Relaxed structures: amorphous Al41Ti21B20Si18 oxide

A learned potential made each cell by melting and quenching, and DFT then relaxed it at 0 K.

A cell of the glass, with its volume free (Al15B7O63Si7Ti8), relaxed in r2SCAN+rVV10:
100
Lattice="10.7404 0 0 0 10.7404 0 0 0 10.7404" pbc="T T T"
O 2.6 3.218 0.125
O 3.085 6.501 0.079
O 7.614 1.826 0.247
Al 4.843 6.152 0.152
Si 5.749 8.806 0.223
Si 9.93 4.734 0.308
O 4.719 1.618 0.618
O 7.039 9.657 0.57
Al 2.441 4.858 0.675
O 4.205 9.227 0.71
Ti 0.453 10.278 0.8
Al 8.27 0.123 1.126
O 4.471 4.759 1.145
O 5.626 7.396 1.213
O 1.194 8.635 1.268
Al 6.205 2.017 1.384
O 1.613 0.66 1.51
O 9.893 4.755 1.889
O 9.738 10.557 2.187
O 6.141 3.503 2.277
B 5.129 4.382 2.307
O 7.025 0.796 2.393
O 1.954 5.071 2.369
Al 4.628 8.498 2.376
Al 2.023 1.177 3.087
Al 0.299 5.122 3.093
O 3.237 8.136 3.306
O 5.72 9.425 3.28
O 4.557 4.943 3.443
O 3.141 2.497 3.535
Al 2.821 4.254 3.728
Si 6.719 10.589 3.748
O 0.41 1.424 3.825
O 10.568 6.505 4.011
Al 9.891 10.577 4.034
O 3.037 0.145 4.147
O 8.157 10.094 4.202
O 1.03 3.941 4.272
O 0.572 9.293 4.274
O 9.387 3.405 4.408
Al 4.17 1.533 4.73
Ti 2.727 9.081 4.701
O 5.87 0.822 4.803
Si 0.086 2.722 4.77
O 5.197 3.171 5.026
O 6.423 6.141 5.072
Ti 0.183 7.769 5.153
O 3.138 4.858 5.358
B 8.604 3.749 5.486
Ti 5.038 4.999 5.45
O 1.927 7.392 5.628
O 9.888 0.248 5.768
O 4.101 8.955 5.831
O 7.905 2.716 6.042
O 8.564 4.999 5.998
O 9.187 7.77 6.176
O 0.152 2.341 6.331
Ti 6.202 2.358 6.346
Ti 7.651 6.551 6.313
O 3.999 1.589 6.507
Al 2.676 6.042 6.548
B 10.219 1.146 6.703
O 4.393 6.449 6.769
O 6.551 8.098 6.941
O 0.323 8.677 7.112
O 5.928 4.175 7.187
O 2.269 10.448 7.221
B 9.763 8.418 7.276
Ti 4.651 8.2 7.379
Si 3.513 0.6 7.699
O 6.366 1.492 7.94
O 2.018 5.344 7.907
O 9.889 0.978 8.01
O 4.921 10.354 7.967
B 6.152 0.197 8.197
O 10.033 5.798 8.255
O 7.828 6.557 8.333
Al 1.61 9.166 8.262
O 9.08 8.805 8.391
O 3.225 8.349 8.518
Al 7.298 8.321 8.518
O 7.237 10.214 8.625
Si 5.902 4.192 8.864
Al 9.003 10.577 8.88
Al 0.868 5.914 8.975
B 8.939 6.014 8.987
O 3.226 1.241 9.142
O 4.712 3.241 9.294
O 7.348 3.64 9.407
O 1.057 7.605 9.406
O 5.624 5.636 9.469
O 5.8 8.227 9.461
O 1.443 9.937 9.895
Si 3.769 2.319 10.242
B 8.123 2.914 10.266
O 8.923 5.848 10.36
O 9.42 3.285 10.5
O 9.476 10.609 10.532
O 0.741 5.086 10.568
Ti 2.277 8.282 10.631

A cell of the glass, with its volume free (Al16B8O64Si6Ti8), relaxed in r2SCAN+rVV10:
102
Lattice="10.6706 0 0 0 10.6706 0 0 0 10.6706" pbc="T T T"
O 9.543 6.229 0.037
O 1.508 0.673 0.24
Al 0.203 1.902 0.261
O 3.726 4.639 0.319
B 6.533 4.769 0.548
B 6.556 2.269 0.742
O 3.821 9.9 0.803
O 7.444 9.883 1.025
Al 8.64 0.511 1.36
Ti 1.495 7.319 1.41
O 7.855 2.123 1.454
O 1.363 5.533 1.635
Si 9.193 6.371 1.645
Al 2.404 10.533 1.604
O 5.491 2.339 1.693
O 10.657 2.507 1.839
O 6.851 4.654 1.894
Ti 3.114 5.007 1.893
O 3.227 7.093 1.949
O 7.786 7.14 1.965
O 1.367 9.162 2.063
O 10.318 7.464 2.172
O 9.286 4.941 2.325
O 9.807 0.009 2.533
Al 8.277 3.534 2.539
O 3.241 3.282 2.617
Al 7.038 8.835 2.573
Al 6.525 6.13 2.943
O 5.712 7.696 3.038
O 3.035 0.614 3.053
Ti 5.256 3.309 3.143
O 4.773 5.304 3.118
B 10.544 2.239 3.163
Ti 10.4 9.103 3.236
O 6.08 10.262 3.207
Al 4.061 7.35 3.514
O 9.326 2.576 3.744
O 7.001 3.168 3.832
O 8.426 8.888 3.831
O 0.89 1.797 3.942
Ti 4.596 10.621 4.008
Ti 2.577 2.418 4.13
O 4.596 1.975 4.323
O 3.742 8.952 4.297
O 7.307 5.895 4.47
O 0.688 8.342 4.548
O 2.83 6.705 4.646
O 2.168 4.148 4.691
Al 8.112 2.585 5.058
B 8.507 9.416 5.137
O 9.685 10.078 5.424
Ti 2.218 8.649 5.495
Si 2.352 5.466 5.592
B 7.459 6.016 5.785
O 5.098 0.138 5.872
O 1.82 10.329 5.912
O 7.677 1.177 5.951
O 5.481 3.549 5.993
O 7.495 9.252 6.03
O 3.002 2.241 6.141
O 0.813 5.765 6.135
Al 4.782 1.937 6.226
O 8.611 3.731 6.214
O 8.737 6.312 6.322
Al 0.238 0.136 6.46
O 3.618 5.316 6.63
O 0.392 1.856 6.734
O 6.37 5.918 6.67
Ti 6.735 0.05 6.886
Si 5.163 4.832 6.878
Si 10.133 5.912 6.981
O 2.161 7.905 7.121
Si 1.846 2.31 7.289
B 8.722 3.641 7.535
O 5.653 1.572 7.769
O 1.56 3.813 7.917
O 9.936 4.467 7.946
O 10.359 6.95 8.196
O 0.202 10.372 8.274
O 2.452 1.41 8.46
O 7.994 3.067 8.455
O 5.241 4.301 8.472
B 0.383 3.78 8.621
O 7.697 10.36 8.663
Al 2.512 7.742 8.792
Al 6.329 2.73 8.929
Al 1.723 0.088 9.22
O 3.811 6.782 9.175
Al 9.376 10.249 9.227
O 2.855 9.415 9.356
O 5.232 9.461 9.6
O 0.165 3.148 9.748
Al 4.663 5.472 9.746
Si 10.229 7.337 9.746
O 9.533 8.728 10.004
O 1.203 7.454 10.141
Al 6.625 10.303 10.13
B 4.036 9.584 10.188
O 6.365 1.368 10.308
O 9.53 0.784 10.513
O 6.563 3.543 10.592
O 6.119 5.884 10.643

A cell of the glass, with its volume free (Al15B7O63Si7Ti8), relaxed in r2SCAN+rVV10:
100
Lattice="10.7242 0 0 0 10.7242 0 0 0 10.7242" pbc="T T T"
O 10.27 10.198 0.059
O 10.079 3.164 0.215
O 1.84 4.352 0.417
O 6.059 10.293 0.606
O 4.08 3.994 0.679
O 9.049 5.731 0.765
O 5.967 2.171 0.992
Al 0.841 2.753 1.002
Al 7.315 5.564 1.021
B 2.981 4.644 1.215
Ti 5.475 8.541 1.251
O 8.249 0.717 1.408
Si 6.657 0.852 1.489
O 2.994 0.329 1.592
O 6.767 7.159 1.574
Ti 9.733 10.498 1.71
Al 5.344 3.488 1.933
B 9.659 5.963 1.941
O 0.304 6.08 1.987
O 3.943 8.676 2.084
O 0.073 1.335 2.204
O 2.964 5.297 2.345
O 6.812 4.478 2.355
O 9.212 8.926 2.458
O 1.042 3.443 2.705
Si 2.942 9.91 2.697
Al 7.908 7.842 2.932
O 6.519 9.09 2.895
O 1.454 9.307 2.96
O 6.288 0.684 3.09
O 8.794 6.105 3.053
Al 1.443 5.277 3.216
Si 10.626 2.47 3.446
O 9.185 3.163 3.375
O 4.594 3.28 3.464
Al 8.092 4.464 3.638
B 6.33 10.201 3.669
O 2.127 6.846 4.083
O 3.6 10.428 4.052
Al 1 8.38 4.374
O 0.429 4.894 4.594
O 7.794 7.919 4.744
B 4.432 2.986 4.768
O 4.742 7.552 4.755
O 0.211 1.713 4.852
O 10.497 7.155 4.98
O 6.117 10.026 5.03
O 10.425 9.552 5.131
Si 3.254 7.2 5.204
O 7.688 4.624 5.299
Al 4.572 0.253 5.352
O 4.931 1.894 5.381
Al 6.172 8.231 5.442
B 0.191 5.873 5.476
O 3.722 3.833 5.653
Al 9.288 8.237 5.666
O 2.341 8.563 5.682
Ti 0.001 0.38 6.121
O 3.284 6.23 6.479
O 7.434 2.359 6.732
Si 7.335 3.968 6.713
O 0.363 5.796 6.785
O 4.061 10.265 6.832
O 9.253 0.377 7.072
O 6.319 7.911 7.117
Si 2.68 9.484 7.072
O 1.435 10.535 7.113
O 5.851 4.549 7.172
Ti 3.93 4.717 7.199
O 8.939 8.248 7.329
Ti 7.762 1.062 7.974
Al 0.766 4.645 7.962
O 10.593 3.129 8.069
O 8.095 4.593 8.05
Si 7.554 8.256 8.127
O 2.894 8.391 8.183
O 2.442 4.317 8.378
O 5.901 0.975 8.594
Ti 6.479 5.584 8.833
O 4.636 5.998 8.779
O 7.233 9.726 8.777
O 4.245 2.729 8.896
B 4.7 1.489 8.995
O 8.345 2.017 9.274
Ti 9.44 3.564 9.346
O 7.422 7.092 9.261
Al 3.683 7.405 9.333
O 10.721 5.317 9.394
Al 5.629 10.102 9.545
O 4.046 0.406 9.638
Al 2.95 3.418 9.895
O 4.939 8.478 10.125
O 1.749 9.673 10.217
O 6.597 4.782 10.389
O 2.483 6.726 10.405
O 0.089 7.941 10.419
B 0.503 9.238 10.433
O 1.97 2.011 10.515
Al 2.593 0.375 10.653
Ti 0.787 6.299 10.696

A cell of the glass, with its volume free (Al15B7O61Si7Ti7), relaxed in r2SCAN+rVV10:
97
Lattice="10.4533 0 0 0 10.4533 0 0 0 10.4533" pbc="T T T"
O 2.72 8.974 0.38
O 6.759 6.177 0.825
O 3.932 6.255 0.939
Al 6.757 8.029 0.86
Si 1.247 9.496 0.932
O 9.154 4.808 1.141
O 1.416 0.679 1.181
O 3.458 3.478 1.196
O 1.058 5.931 1.208
Al 4.027 8.064 1.241
Si 8.103 0.211 1.35
O 6.67 0.962 1.36
O 6.584 3.349 1.424
Ti 2.981 1.738 1.547
Ti 2.673 5.144 1.559
O 7.99 9.1 1.586
Al 7.518 4.798 1.669
B 6.456 2.161 1.993
Si 10.151 5.673 2.029
O 5.559 8.4 2.194
O 9.119 1.035 2.309
O 0.446 9.361 2.387
O 9.442 7.046 2.58
O 3.892 0.791 2.697
O 2.942 8.084 2.688
O 1.633 2.501 2.82
Ti 0.406 1.018 2.948
O 2.583 5.204 3.326
O 6.128 2.048 3.376
O 7.761 4.545 3.474
O -0.001 4.901 3.455
B 5.806 8.259 3.59
Ti 10 8.291 3.737
Al 5.019 0.732 4.036
Al 1.434 3.909 3.973
O 4.897 7.153 4.079
O 7.139 7.938 4.063
Al 6.53 3.549 4.264
Ti 2.809 7.531 4.318
O 5.581 9.553 4.342
O 5.101 4.451 4.485
O 0.884 7.506 4.49
O 0.561 0.402 4.586
Al 9.162 4.235 4.641
O 10.428 2.912 4.693
Si 5.006 5.906 5.12
O 3.078 8.986 5.297
O 9.102 8.826 5.441
O 4.537 1.503 5.519
O 7.75 3.063 5.466
O 2.358 3.726 5.477
Ti 7.176 9.123 5.478
O 7.349 0.504 5.58
Al 0.632 1.778 5.878
O 3.599 6.276 5.899
O 9.314 5.19 6.075
O 6.272 6.008 6.133
O 2.313 1.098 6.324
Si 7.968 1.747 6.405
B 3.658 1.598 6.503
Al 2.379 9.783 6.627
O 9.586 1.443 6.754
B 2.216 3.828 6.792
Al 9.808 8.651 7.064
O 6.677 8.587 7.201
O 1.109 3.151 7.338
O 0.998 9.048 7.332
B 6.372 5.955 7.494
Si 9.091 5.653 7.593
O 3.125 4.382 7.672
Al 3.522 6.129 7.658
O 4.011 1.907 7.821
O 9.517 7.168 7.803
O 7.54 1.877 7.95
O 7.51 5.565 8.104
O 3.127 9.768 8.247
O 9.051 9.867 8.18
O 5.238 6.26 8.251
B 6.514 9.095 8.46
Al 9.064 1.253 8.595
O 9.948 4.74 8.634
O 2.502 7.028 8.637
O 5.82 10.167 8.801
Al 4.28 0.445 8.889
Si 0.497 3.525 8.889
Al 1.897 8.594 8.994
O 10.245 2.192 9.385
Ti 3.597 3.273 9.441
B 8.511 9.561 9.393
O 7.513 8.621 9.509
O 4.884 4.365 9.735
O 1.812 3.803 9.804
O 0.458 9.045 10.053
O 8.613 0.252 10.198
O 3.788 1.451 10.248
Al 5.291 6.106 10.155
O 5.246 7.944 10.298

A cell of the glass, with its volume free (Al14B8O61Si6Ti8), relaxed in r2SCAN+rVV10:
97
Lattice="10.4316 0 0 0 10.4316 0 0 0 10.4316" pbc="T T T"
O 7.617 1.036 0.062
O 5.495 9.735 0.053
O 2.331 10.054 0.403
O 4.782 5.299 0.841
Ti 7.869 7.221 0.908
O 1.035 4.769 0.983
Al 2.821 5.17 0.992
Ti 1.128 0.668 1.051
O 9.925 2.234 1.126
Ti 9.794 4.18 1.058
O 2.267 6.951 1.3
O 9.553 6.585 1.355
Ti 5.091 10.009 1.92
O 6.591 7.967 2.016
O 4.23 1.111 2.091
O 7.182 5.375 2.072
Al 0.724 6.642 2.121
Si 5.524 5.163 2.331
O 3.034 4.484 2.618
O 0.848 0.07 2.677
O 5.513 3.606 2.707
O 9.164 4.262 2.784
O 4.465 8.604 2.793
O 6.328 0.314 3.128
B 8.013 4.852 3.111
B 5.595 7.723 3.082
O 5.147 6.377 3.304
O 0.434 7.974 3.396
O 8.838 9.605 3.363
Ti 5.336 1.989 3.46
O 1.21 5.666 3.581
B 2.207 4.637 3.695
Si 10.403 9.553 3.661
Al 7.357 9.751 4.194
O 7.629 4.944 4.405
O 6.349 8.235 4.367
O 3.962 1.86 4.661
O 6.633 2.449 4.756
Al 0.818 6.902 4.812
O 2.225 3.961 4.854
O 3.496 9.94 4.907
B 3.207 0.817 5.139
O 0.383 10.056 5.097
O 2.268 7.523 5.456
Ti 7.151 3.823 5.734
O 9.877 6.468 5.733
B 6.036 7.758 5.676
O 7.383 10.389 5.792
Si 3.327 8.616 5.884
O 2.212 1.27 5.972
O 4.746 7.912 6.12
Al 2.85 3.053 6.198
O 5.632 4.689 6.173
O 6.966 7.234 6.453
Al 1.157 10.222 6.614
O 3.432 5.001 6.985
O 7.831 2.319 7.113
O 4.38 2.576 7.104
B 4.774 5.212 7.087
Si 7.537 0.689 7.175
Si 9.565 6.028 7.233
O 0.006 8.889 7.181
O 2.711 9.353 7.219
O 8.483 4.742 7.267
O 1.741 3.297 7.71
O 0.517 5.691 7.973
Al 2.076 5.014 8.122
O 6.205 0.637 8.19
O 5.336 5.846 8.204
Al 6.912 7.007 8.204
O 8.81 7.152 8.224
O 8.437 10.219 8.241
O 1.14 0.5 8.251
Ti 5.141 2.15 8.56
Al 8.237 3.492 8.567
Al 0.895 2.143 8.686
O 6.099 8.528 8.701
Ti 9.846 8.791 8.751
O 9.583 2.22 9.001
Al 2.474 9.846 8.999
O 6.448 3.535 9.068
O 3.631 0.957 9.179
O 1.185 8.379 9.37
O 3.772 8.399 9.455
B 5.066 8.803 9.544
O 2.749 5.681 9.606
Al 7.134 9.979 9.577
Al 5.728 5.026 9.763
B 3.173 2.065 9.886
O 4.047 3.096 9.929
O 6.954 6.31 9.94
O 8.783 4.315 10.056
Al 2.425 7.381 10.054
O 1.837 2.188 10.256
O 8.208 8.674 10.309
O 10.14 0.036 10.407
Si 9.164 1.361 10.411

A cell of the glass, with its volume free (Al15B7O61Si7Ti7), relaxed in r2SCAN+rVV10:
97
Lattice="10.4041 0 0 0 10.4041 0 0 0 10.4041" pbc="T T T"
O 3.462 10.18 0.088
Al 9.299 6.361 0.262
B 6.102 7.27 0.259
Al 8.424 9.065 0.343
B 10.172 0.93 0.424
O 0.633 6.05 0.422
O 3.391 2.432 0.47
O 6.6 8.493 0.634
Si 7.432 3.883 0.781
O 5.832 4.017 0.817
O 3.197 4.973 1.038
O 8.15 5.294 1.003
O 9.934 2.128 1.069
O 9.672 10.197 1.097
O 5.276 6.783 1.301
Al 1.941 6.242 1.49
Al 2.909 9.508 1.55
Al 4.883 5.11 1.69
O 2.684 7.799 1.66
O 8.874 7.816 1.663
O 7.9 2.897 2.006
O 1.875 0.468 2.121
Al 2.577 2.078 2.088
B 9.058 2.205 2.14
Al 5.332 8.124 2.5
O 1.48 3.276 2.661
O 4.368 9.631 2.664
Si 8.403 8.111 3.18
Ti 0.273 10.218 3.174
O 9.335 1.55 3.313
O 3.963 2.2 3.259
O 1.698 5.923 3.27
O 4.937 4.734 3.355
O 6.81 7.834 3.415
O 1.2 8.705 3.502
O 8.827 9.63 3.645
O 4.316 7.167 3.715
O 6.488 0.673 3.868
Ti 4.776 0.558 4.011
Ti 2.474 7.438 4.042
Ti 1.329 4.175 4.155
O 9.318 7.23 4.155
Si 4.374 3.541 4.267
Al 8.114 0.831 4.469
O 0.935 0.502 4.694
O 9.961 4.645 4.745
O 7.182 5.551 4.804
O 2.97 4.039 4.909
Al 5.695 6.68 4.879
O 5.476 3.043 5.288
Ti 8.889 5.989 5.322
O 0.77 2.718 5.395
O 3.925 0.429 5.532
B 1.151 1.431 5.647
O 5.442 8.301 5.585
O 8.078 2.628 5.653
O 2.471 7.251 5.828
Al 6.735 4.084 6.031
O 8.133 0.328 6.159
Al 9.777 3.464 6.308
O 5.407 5.56 6.351
B 8.231 1.587 6.753
O 1.624 1.086 6.889
O 8.424 4.68 6.872
O 9.381 6.815 7.007
Al 3.332 0.32 7.199
Si 5.586 8.466 7.154
O 0.273 4.725 7.31
O 9.541 1.958 7.356
Si 2.732 7.614 7.45
O 7.06 7.986 7.534
O 10.148 9.533 7.539
O 2.632 9.186 7.608
B 9.416 5.452 7.664
O 4.409 7.389 7.815
O 5.311 9.945 7.767
O 7.191 1.787 7.858
O 6.365 3.942 7.924
Al 0.254 0.722 8.015
Ti 8.831 8.481 7.974
Ti 5.312 5.564 8.22
O 3.615 1.51 8.446
O 1.94 6.634 8.416
B 7.101 3.004 8.591
Al 6.542 0.372 8.765
O 4.074 4.552 9.031
Al 0.867 5.333 8.974
O 9.435 5.457 9.065
O 7.981 9.948 9.235
O 1.603 3.873 9.574
O 6.213 6.503 9.55
O 0.477 0.868 9.701
O 7.748 3.138 9.75
O 9.167 7.848 9.668
Si 4.081 1.121 9.913
O 5.675 1.148 10.058
Si 3.061 3.93 10.118
